Relaxed structures: Pnnm RuP2(010) on P63/mmc BN(0001)

3 cells of RuP2(010) on 8 of BN(0001), with [100] along [11-20]; the film is strained by +0.0% and −2.0% in the plane and +0.6% along its normal. The learned potential PET-MAD placed the film on the substrate, for up to three pairs of terminations. DFT then relaxed up to 6 Å on each side of the interface, with the rest of the substrate held and the rest of the film rigid, and the same atoms of each slab alone.

The interface (48 B, 48 N, 48 P and 24 Ru atoms), relaxed in r2SCAN+rVV10:
168
Lattice="5.0046 0 0 0 8.6682 0 0 0 56" pbc="T T F"
N 1.268 0.723 7.02
N 3.77 0.723 7.02
B 0.017 1.445 7.02
B 2.519 1.445 7.02
N 0.017 2.89 7.02
N 2.519 2.89 7.02
B 1.268 3.612 7.02
B 3.77 3.612 7.02
N 1.268 5.057 7.02
N 3.77 5.057 7.02
B 0.017 5.779 7.02
B 2.519 5.779 7.02
N 0.017 7.224 7.02
N 2.519 7.224 7.02
B 1.268 7.946 7.02
B 3.77 7.946 7.02
B 1.242 0.713 10.343
B 3.744 0.713 10.343
N 2.493 1.436 10.343
N 4.995 1.436 10.343
B 2.493 2.88 10.343
B 4.995 2.88 10.343
N 1.241 3.603 10.343
N 3.744 3.603 10.343
B 1.242 5.047 10.343
B 3.744 5.047 10.343
N 2.493 5.77 10.343
N 4.995 5.77 10.343
B 2.493 7.214 10.343
B 4.995 7.214 10.343
N 1.241 7.937 10.343
N 3.744 7.937 10.343
N 1.251 0.722 13.712
N 3.753 0.722 13.712
B 0 1.445 13.712
B 2.502 1.445 13.712
N 0 2.889 13.712
N 2.502 2.889 13.712
B 1.251 3.612 13.712
B 3.753 3.612 13.712
N 1.251 5.056 13.712
N 3.753 5.056 13.712
B 0 5.779 13.712
B 2.502 5.779 13.712
N 0 7.223 13.712
N 2.502 7.223 13.712
B 1.251 7.946 13.712
B 3.753 7.946 13.712
B 1.251 0.722 16.947
B 3.753 0.722 16.947
N 0 1.445 16.947
N 2.502 1.445 16.947
B 0 2.889 16.947
B 2.502 2.889 16.947
N 1.251 3.612 16.947
N 3.753 3.612 16.947
B 1.251 5.056 16.947
B 3.753 5.056 16.947
N 0 5.779 16.947
N 2.502 5.779 16.947
B 0 7.223 16.947
B 2.502 7.223 16.947
N 1.251 7.946 16.947
N 3.753 7.946 16.947
N 1.266 0.72 20.201
N 3.768 0.721 20.2
B 0.014 1.443 20.203
B 2.516 1.443 20.202
N 0.014 2.887 20.205
N 2.516 2.888 20.207
B 1.265 3.61 20.208
B 3.768 3.609 20.209
N 1.265 5.055 20.212
N 3.767 5.054 20.211
B 0.013 5.777 20.21
B 2.516 5.776 20.209
N 0.013 7.221 20.205
N 2.516 7.221 20.207
B 1.265 7.943 20.203
B 3.767 7.944 20.204
B 1.268 0.71 23.406
B 3.774 0.709 23.39
N 0.02 1.431 23.363
N 2.521 1.431 23.427
B 0.019 2.874 23.424
B 2.522 2.876 23.441
N 3.772 3.597 23.431
B 0.018 7.211 23.437
B 2.521 7.212 23.447
N 1.27 7.933 23.435
N 3.771 7.933 23.396
N 1.27 3.598 23.475
B 1.268 5.043 23.484
B 3.775 5.042 23.471
N 0.019 5.766 23.452
N 2.522 5.765 23.508
P 4.296 1.595 26.806
P 4.301 4.483 26.808
P 4.306 7.372 26.804
Ru 2.619 0.15 27.717
Ru 2.618 3.038 27.719
Ru 2.621 5.929 27.714
P 0.866 1.593 28.343
P 0.868 4.485 28.343
P 0.868 7.372 28.344
P 3.365 0.15 29.791
P 3.365 3.039 29.792
P 3.365 5.929 29.79
Ru 0.051 1.595 30.564
Ru 0.051 4.485 30.564
Ru 0.051 7.374 30.564
P 1.737 0.149 31.309
P 1.737 3.039 31.308
P 1.738 5.928 31.307
P 4.25 1.597 32.761
P 4.25 4.487 32.761
P 4.25 7.376 32.761
Ru 2.554 0.148 33.513
Ru 2.554 3.037 33.513
Ru 2.554 5.927 33.513
P 0.857 1.594 34.271
P 0.857 4.484 34.271
P 0.857 7.373 34.271
P 3.359 0.153 35.721
P 3.359 3.042 35.721
P 3.359 5.932 35.721
Ru 0.05 1.595 36.478
Ru 0.05 4.484 36.478
Ru 0.05 7.373 36.478
P 1.749 0.151 37.23
P 1.749 3.041 37.23
P 1.749 5.93 37.23
P 4.25 1.597 38.687
P 4.25 4.487 38.687
P 4.25 7.376 38.687
Ru 2.554 0.148 39.439
Ru 2.554 3.037 39.439
Ru 2.554 5.927 39.439
P 0.857 1.594 40.197
P 0.857 4.484 40.197
P 0.857 7.373 40.197
P 3.359 0.153 41.647
P 3.359 3.042 41.647
P 3.359 5.932 41.647
Ru 0.05 1.595 42.404
Ru 0.05 4.484 42.404
Ru 0.05 7.373 42.404
P 1.749 0.151 43.156
P 1.749 3.041 43.156
P 1.749 5.93 43.156
P 4.246 1.601 44.623
P 4.246 4.49 44.623
P 4.246 7.379 44.623
Ru 2.557 0.154 45.346
Ru 2.557 3.044 45.346
Ru 2.557 5.933 45.346
P 0.871 1.599 46.141
P 0.871 4.488 46.141
P 0.871 7.377 46.141
P 3.385 0.151 47.555
P 3.385 3.041 47.555
P 3.385 5.93 47.555
Ru 0.079 1.591 48.233
Ru 0.079 4.48 48.233
Ru 0.079 7.37 48.233
P 1.784 0.155 49.056
P 1.784 3.044 49.056
P 1.784 5.934 49.056

The strained slab of Pnnm RuP2(010) alone (48 P and 24 Ru atoms), relaxed in r2SCAN+rVV10:
72
Lattice="5.0046 0 0 0 8.6682 0 0 0 35.84" pbc="T T F"
P 4.298 1.587 6.75
P 4.298 4.477 6.75
P 4.298 7.366 6.75
Ru 2.621 0.143 7.677
Ru 2.621 3.032 7.677
Ru 2.621 5.921 7.677
P 0.865 1.587 8.297
P 0.865 4.477 8.297
P 0.865 7.366 8.297
P 3.365 0.141 9.751
P 3.365 3.031 9.751
P 3.365 5.921 9.751
Ru 0.05 1.587 10.522
Ru 0.05 4.476 10.522
Ru 0.051 7.365 10.522
P 1.737 0.142 11.266
P 1.736 3.031 11.267
P 1.737 5.92 11.267
P 4.252 1.591 12.721
P 4.252 4.48 12.721
P 4.252 7.369 12.721
Ru 2.556 0.141 13.473
Ru 2.556 3.031 13.473
Ru 2.556 5.92 13.473
P 0.859 1.587 14.23
P 0.859 4.477 14.23
P 0.859 7.366 14.23
P 3.361 0.146 15.681
P 3.361 3.036 15.681
P 3.361 5.925 15.681
Ru 0.052 1.588 16.438
Ru 0.052 4.477 16.438
Ru 0.052 7.367 16.438
P 1.751 0.145 17.189
P 1.751 3.034 17.189
P 1.751 5.923 17.189
P 4.252 1.591 18.646
P 4.252 4.48 18.646
P 4.252 7.369 18.646
Ru 2.556 0.141 19.399
Ru 2.556 3.031 19.399
Ru 2.556 5.92 19.399
P 0.859 1.587 20.156
P 0.859 4.477 20.156
P 0.859 7.366 20.156
P 3.361 0.146 21.607
P 3.361 3.036 21.607
P 3.361 5.925 21.607
Ru 0.052 1.588 22.364
Ru 0.052 4.477 22.364
Ru 0.052 7.367 22.364
P 1.751 0.145 23.115
P 1.751 3.034 23.115
P 1.751 5.923 23.115
P 4.249 1.594 24.582
P 4.249 4.483 24.582
P 4.249 7.373 24.582
Ru 2.559 0.148 25.305
Ru 2.559 3.037 25.305
Ru 2.559 5.926 25.305
P 0.873 1.592 26.1
P 0.873 4.481 26.1
P 0.873 7.371 26.1
P 3.387 0.145 27.514
P 3.387 3.034 27.514
P 3.387 5.924 27.514
Ru 0.081 1.584 28.193
Ru 0.081 4.474 28.193
Ru 0.081 7.363 28.193
P 1.787 0.148 29.016
P 1.787 3.038 29.016
P 1.787 5.927 29.016
